Relaxed structures from a DFT study of NH3 adsorbed on Ni(111)

They can include metastable forms and reference structures, such as a clean host or a free molecule. Learned potentials proposed many of the starting structures, and made any amorphous part.

A slab (H3NNi64, net moment 39.5 μB), relaxed in rev-vdW-DF2 with the first 32 atoms held:
68
Lattice="9.8909 0 0 -4.9455 8.5658 0 0 0 22.5" pbc="T T F"
Ni 0 0 6
Ni 2.473 0 6
Ni 4.946 0 6
Ni 7.418 0 6
Ni -1.236 2.141 6
Ni 1.236 2.141 6
Ni 3.709 2.141 6
Ni 6.182 2.141 6
Ni -2.473 4.283 6
Ni 0 4.283 6
Ni 2.473 4.283 6
Ni 4.946 4.283 6
Ni -3.709 6.424 6
Ni -1.236 6.424 6
Ni 1.236 6.424 6
Ni 3.709 6.424 6
Ni 0 1.428 8.019
Ni 2.473 1.428 8.019
Ni 4.946 1.428 8.019
Ni 7.418 1.428 8.019
Ni -1.236 3.569 8.019
Ni 1.236 3.569 8.019
Ni 3.709 3.569 8.019
Ni 6.182 3.569 8.019
Ni -2.473 5.71 8.019
Ni 0 5.71 8.019
Ni 2.473 5.71 8.019
Ni 4.946 5.71 8.019
Ni -3.709 7.852 8.019
Ni -1.236 7.852 8.019
Ni 1.236 7.852 8.019
Ni 3.709 7.852 8.019
Ni 1.24 0.712 10.032
Ni 3.714 0.712 10.025
Ni 8.658 0.712 10.025
Ni 0.002 2.855 10.027
Ni 2.479 2.855 10.027
Ni -1.232 4.992 10.027
Ni 1.24 4.994 10.031
Ni 3.713 4.991 10.027
Ni 6.185 4.994 10.025
Ni -2.468 7.135 10.032
Ni 0.006 7.137 10.027
Ni 2.474 7.137 10.027
Ni 4.949 7.136 10.032
Ni 6.186 0.728 10.057
Ni 4.963 2.845 10.058
Ni 7.409 2.845 10.057
Ni -1.212 2.136 12.013
Ni 1.239 2.141 12.03
Ni 3.69 2.137 12.011
Ni -2.462 4.3 12.01
Ni 0.004 4.282 12.029
Ni 2.474 4.282 12.03
Ni 4.941 4.301 12.013
Ni -3.706 6.426 12.03
Ni -1.232 6.422 12.031
Ni 1.24 6.421 12.029
Ni 3.711 6.422 12.03
Ni -0.009 8.549 12.012
Ni 2.49 8.547 12.011
Ni -4.939 8.562 12.031
Ni -2.473 8.562 12.03
Ni 6.185 2.14 12.2
N 6.188 2.136 14.21
H 6.444 1.211 14.569
H 5.258 2.377 14.569
H 6.861 2.821 14.571
